Relaxed structures from a DFT study of BuPO3H2 adsorbed on bare α-MoO3(010)

They can include metastable forms and reference structures, such as a clean host or a free molecule. Learned potentials proposed many of the starting structures, and made any amorphous part.

A slab (C4H11Mo18O57P), relaxed in r2SCAN+rVV10 with the first 27 atoms held:
91
Lattice="11.0355 0 0 0 11.7096 0 0 0 30" pbc="T T F"
O 2.753 3.767 5
O 6.432 3.767 5
O 10.111 3.767 5
O 2.753 7.671 5
O 6.432 7.671 5
O 10.111 7.671 5
O 2.753 11.574 5
O 6.432 11.574 5
O 10.111 11.574 5
Mo 2.754 3.602 6.657
Mo 6.432 3.602 6.657
Mo 10.111 3.602 6.657
Mo 2.754 7.505 6.657
Mo 6.432 7.505 6.657
Mo 10.111 7.505 6.657
Mo 2.754 11.409 6.657
Mo 6.432 11.409 6.657
Mo 10.111 11.409 6.657
O 2.754 1.868 6.876
O 6.432 1.868 6.876
O 10.111 1.868 6.876
O 2.754 5.771 6.876
O 6.432 5.771 6.876
O 10.111 5.771 6.876
O 2.754 9.674 6.876
O 6.432 9.674 6.876
O 10.111 9.674 6.876
O 0.927 0.007 7.201
O 4.593 0.005 7.194
O 8.271 0.005 7.159
O 0.915 3.9 7.217
O 4.587 3.902 7.218
O 8.265 3.903 7.188
O 0.916 7.802 7.202
O 4.592 7.79 7.204
O 8.272 7.795 7.194
O 6.456 0.007 8.939
O 10.104 0.021 8.931
O 2.731 3.857 9.035
O 6.414 3.917 9.049
O 10.099 3.946 9.01
O 2.755 7.808 9.02
O 6.427 7.769 9.033
O 10.118 7.804 9.027
O 2.791 11.632 9.036
O 0.766 2.022 9.349
O 4.622 2.028 9.328
O 8.275 2.067 9.321
O 0.931 5.922 9.319
O 8.265 5.927 9.348
O 4.626 9.816 9.336
O 8.26 9.821 9.307
O 0.925 9.863 9.341
O 4.557 5.888 9.387
Mo 4.639 0.29 9.549
Mo 8.328 0.315 9.496
Mo 0.893 4.199 9.528
Mo 0.915 8.133 9.539
Mo 4.572 4.154 9.567
Mo 8.257 4.191 9.573
Mo 4.596 8.092 9.558
Mo 8.269 8.1 9.557
Mo 0.972 0.324 9.71
O 2.44 1.2 11.127
O 4.928 0.07 11.179
O 8.331 0.112 11.152
O 4.539 3.944 11.241
O 8.28 4.037 11.234
O 0.882 4.054 11.211
O 0.926 7.938 11.199
O 4.583 7.928 11.222
O 8.277 7.955 11.22
O 0.293 11.634 11.196
H 2.677 10.157 12.008
H 4.099 2.618 12.529
H 0.965 2.963 12.533
P 2.365 1.322 12.642
O 3.706 1.968 13.141
O 1.154 2.196 13.114
C 2.929 10.313 13.063
H 4.005 10.495 13.104
H 3.067 8.204 13.357
H 1.091 11.336 13.59
C 2.166 11.534 13.581
H 1.506 8.87 13.784
C 2.583 9.051 13.851
H 2.46 0.079 14.603
C 3.019 9.104 15.309
H 4.089 9.308 15.39
H 2.823 8.154 15.807
H 2.488 9.876 15.87

A slab (C4H11Mo18O57P), relaxed in r2SCAN+rVV10 with the first 27 atoms held:
91
Lattice="11.0355 0 0 0 11.7096 0 0 0 30" pbc="T T F"
O 2.753 3.767 5
O 6.432 3.767 5
O 10.111 3.767 5
O 2.753 7.671 5
O 6.432 7.671 5
O 10.111 7.671 5
O 2.753 11.574 5
O 6.432 11.574 5
O 10.111 11.574 5
Mo 2.754 3.602 6.657
Mo 6.432 3.602 6.657
Mo 10.111 3.602 6.657
Mo 2.754 7.505 6.657
Mo 6.432 7.505 6.657
Mo 10.111 7.505 6.657
Mo 2.754 11.409 6.657
Mo 6.432 11.409 6.657
Mo 10.111 11.409 6.657
O 2.754 1.868 6.876
O 6.432 1.868 6.876
O 10.111 1.868 6.876
O 2.754 5.771 6.876
O 6.432 5.771 6.876
O 10.111 5.771 6.876
O 2.754 9.674 6.876
O 6.432 9.674 6.876
O 10.111 9.674 6.876
O 0.907 0.001 7.207
O 4.594 -0.001 7.177
O 8.278 0.002 7.214
O 0.911 3.892 7.193
O 4.595 3.9 7.192
O 8.274 3.894 7.204
O 0.915 7.806 7.187
O 4.593 7.803 7.191
O 8.271 7.805 7.191
O 2.76 3.912 9.021
O 6.432 3.907 9.024
O 2.755 7.795 9.026
O 6.434 7.797 9.024
O 10.108 7.797 9.014
O 2.763 11.7 8.98
O 6.425 11.701 8.985
O 10.106 0.005 9.092
O 10.105 3.881 9.074
O 4.594 2.03 9.343
O 0.901 5.926 9.287
O 4.598 5.937 9.339
O 8.28 5.923 9.304
O 0.91 9.823 9.319
O 4.595 9.828 9.322
O 8.273 9.829 9.328
O 0.975 2.032 9.394
O 8.22 2.026 9.384
Mo 4.589 0.292 9.538
Mo 0.913 8.093 9.548
Mo 8.273 8.098 9.548
Mo 0.929 0.297 9.583
Mo 8.256 0.296 9.575
Mo 0.919 4.201 9.585
Mo 4.592 4.202 9.561
Mo 8.268 4.2 9.576
Mo 4.593 8.098 9.56
O 1.13 0.02 11.212
O 8.06 0.04 11.22
O 4.584 0.106 11.197
O 4.591 4.042 11.221
O 1.001 4.149 11.244
O 8.198 4.116 11.248
O 0.904 7.924 11.208
O 4.595 7.947 11.22
O 8.28 7.92 11.208
O 10.163 1.925 11.533
H 1.962 2.056 12.564
H 8.369 0.78 12.927
H 4.502 2.05 13.049
P 10.076 2.066 13.007
H 9.289 4.057 13.027
O 9.95 3.558 13.528
O 8.796 1.33 13.603
C 1.769 2.106 13.64
H 0.466 0.375 13.747
H 1.728 3.168 13.896
C 0.424 1.45 13.952
H 2.954 0.375 14.096
C 4.258 2.09 14.112
C 2.915 1.431 14.387
H 4.249 3.142 14.407
H 5.064 1.597 14.657
H 0.168 1.563 15.009
H 2.703 1.447 15.461

A slab (C4H11Mo18O57P), relaxed in r2SCAN+rVV10 with the first 27 atoms held:
91
Lattice="11.0355 0 0 0 11.7096 0 0 0 30" pbc="T T F"
O 2.753 3.767 5
O 6.432 3.767 5
O 10.111 3.767 5
O 2.753 7.671 5
O 6.432 7.671 5
O 10.111 7.671 5
O 2.753 11.574 5
O 6.432 11.574 5
O 10.111 11.574 5
Mo 2.754 3.602 6.657
Mo 6.432 3.602 6.657
Mo 10.111 3.602 6.657
Mo 2.754 7.505 6.657
Mo 6.432 7.505 6.657
Mo 10.111 7.505 6.657
Mo 2.754 11.409 6.657
Mo 6.432 11.409 6.657
Mo 10.111 11.409 6.657
O 2.754 1.868 6.876
O 6.432 1.868 6.876
O 10.111 1.868 6.876
O 2.754 5.771 6.876
O 6.432 5.771 6.876
O 10.111 5.771 6.876
O 2.754 9.674 6.876
O 6.432 9.674 6.876
O 10.111 9.674 6.876
O 0.906 0.001 7.207
O 4.594 -0.001 7.176
O 8.278 0.002 7.214
O 0.912 3.892 7.193
O 4.595 3.899 7.192
O 8.274 3.894 7.204
O 0.915 7.805 7.187
O 4.593 7.803 7.191
O 8.271 7.804 7.191
O 2.76 3.911 9.022
O 6.433 3.906 9.026
O 2.755 7.793 9.026
O 6.434 7.796 9.025
O 10.108 7.795 9.014
O 2.764 11.699 8.977
O 6.424 11.701 8.983
O 10.106 0.002 9.092
O 10.106 3.879 9.073
O 4.594 2.029 9.346
O 0.901 5.924 9.29
O 4.598 5.936 9.339
O 8.281 5.921 9.307
O 0.91 9.821 9.315
O 4.595 9.827 9.319
O 8.273 9.828 9.327
O 0.977 2.03 9.394
O 8.219 2.024 9.385
Mo 4.589 0.29 9.537
Mo 0.913 8.092 9.549
Mo 8.273 8.097 9.549
Mo 0.929 0.295 9.581
Mo 8.256 0.295 9.575
Mo 0.92 4.198 9.585
Mo 4.593 4.201 9.562
Mo 8.27 4.197 9.578
Mo 4.593 8.096 9.56
O 1.138 0.012 11.208
O 8.054 0.035 11.219
O 4.583 0.099 11.194
O 4.591 4.042 11.222
O 1 4.143 11.245
O 8.206 4.111 11.25
O 0.904 7.926 11.209
O 4.595 7.947 11.22
O 8.281 7.921 11.208
O 10.165 1.903 11.526
H 1.966 2.041 12.54
H 8.377 0.756 12.925
H 4.516 2.025 13.01
P 10.089 2.034 13.002
H 9.313 4.029 13.033
O 9.971 3.524 13.531
O 8.812 1.298 13.603
C 1.788 2.059 13.62
H 0.478 0.333 13.715
C 0.442 1.406 13.931
H 1.76 3.114 13.909
H 2.97 0.308 13.996
C 4.281 2.016 14.076
C 2.937 1.351 14.33
H 4.278 3.053 14.42
H 5.089 1.494 14.591
H 0.192 1.508 14.992
H 2.732 1.324 15.406

A slab (C4H11Mo18O57P), relaxed in r2SCAN+rVV10 with the first 27 atoms held:
91
Lattice="11.0355 0 0 0 11.7096 0 0 0 30" pbc="T T F"
O 2.753 3.767 5
O 6.432 3.767 5
O 10.111 3.767 5
O 2.753 7.671 5
O 6.432 7.671 5
O 10.111 7.671 5
O 2.753 11.574 5
O 6.432 11.574 5
O 10.111 11.574 5
Mo 2.754 3.602 6.657
Mo 6.432 3.602 6.657
Mo 10.111 3.602 6.657
Mo 2.754 7.505 6.657
Mo 6.432 7.505 6.657
Mo 10.111 7.505 6.657
Mo 2.754 11.409 6.657
Mo 6.432 11.409 6.657
Mo 10.111 11.409 6.657
O 2.754 1.868 6.876
O 6.432 1.868 6.876
O 10.111 1.868 6.876
O 2.754 5.771 6.876
O 6.432 5.771 6.876
O 10.111 5.771 6.876
O 2.754 9.674 6.876
O 6.432 9.674 6.876
O 10.111 9.674 6.876
O 0.913 11.694 7.116
O 4.6 0.005 7.191
O 8.262 0.006 7.197
O 0.915 3.899 7.222
O 4.596 3.909 7.191
O 8.276 3.902 7.198
O 0.912 7.799 7.223
O 4.592 7.794 7.205
O 8.274 7.791 7.204
O 2.766 0.02 9.024
O 2.753 3.913 9.021
O 6.446 3.932 9.037
O 10.13 3.86 9.035
O 2.73 7.838 9.016
O 6.421 11.706 8.973
O 10.086 11.701 8.972
O 6.433 7.772 9.051
O 10.128 7.795 9.051
O 1.038 1.92 9.333
O 8.256 2.041 9.349
O 4.602 2.075 9.3
O 4.57 5.923 9.35
O 8.312 5.92 9.349
O 4.615 9.819 9.336
O 8.27 9.808 9.316
O 0.911 5.929 9.417
O 0.836 9.883 9.352
Mo 4.514 0.325 9.504
Mo 8.213 0.298 9.515
Mo 0.926 4.193 9.55
Mo 0.913 8.15 9.544
Mo 4.601 4.181 9.564
Mo 8.287 4.183 9.572
Mo 4.593 8.098 9.56
Mo 8.27 8.086 9.568
Mo 0.728 0.31 9.887
O 8.186 0.07 11.172
O 4.613 0.157 11.171
O 0.927 3.929 11.203
O 4.594 4.013 11.227
O 8.285 4.028 11.233
O 4.543 7.934 11.223
O 8.278 7.947 11.232
O 0.997 7.998 11.225
O 10.892 0.728 11.28
O 1.952 11.113 11.323
H 2.67 1.953 12.398
H 1.998 8.712 12.654
P 1.889 10.844 12.821
H 10.891 11.488 12.788
H 2.92 4.459 13.093
O 2.422 9.425 13.173
O 0.407 10.895 13.339
H 3.925 0.087 13.498
C 2.49 1.728 13.455
H 1.418 1.875 13.627
C 2.879 0.274 13.747
H 4.341 2.624 14.069
C 2.812 4.145 14.132
C 3.279 2.709 14.317
H 1.759 4.253 14.403
H 2.73 0.03 14.804
H 3.393 4.83 14.751
H 3.179 2.419 15.369

The free adsorbate (C4H11O3P), relaxed in r2SCAN+rVV10:
19
C4H11O3P
C 0.343 -1.962 1.719
C 0.078 -2.007 0.22
C 0.364 -0.689 -0.498
C -0.53 0.458 -0.023
P -0.308 1.942 -0.994
O -0.531 1.864 -2.443
O -1.262 2.983 -0.24
O 1.179 2.399 -0.605
H 1.368 -1.644 1.925
H -0.328 -1.269 2.23
H 0.202 -2.944 2.173
H -0.962 -2.297 0.036
H 0.697 -2.785 -0.234
H 1.412 -0.412 -0.347
H 0.225 -0.821 -1.574
H -1.587 0.188 -0.105
H -0.342 0.716 1.022
H -1.672 3.583 -0.872
H 1.651 2.696 -1.39
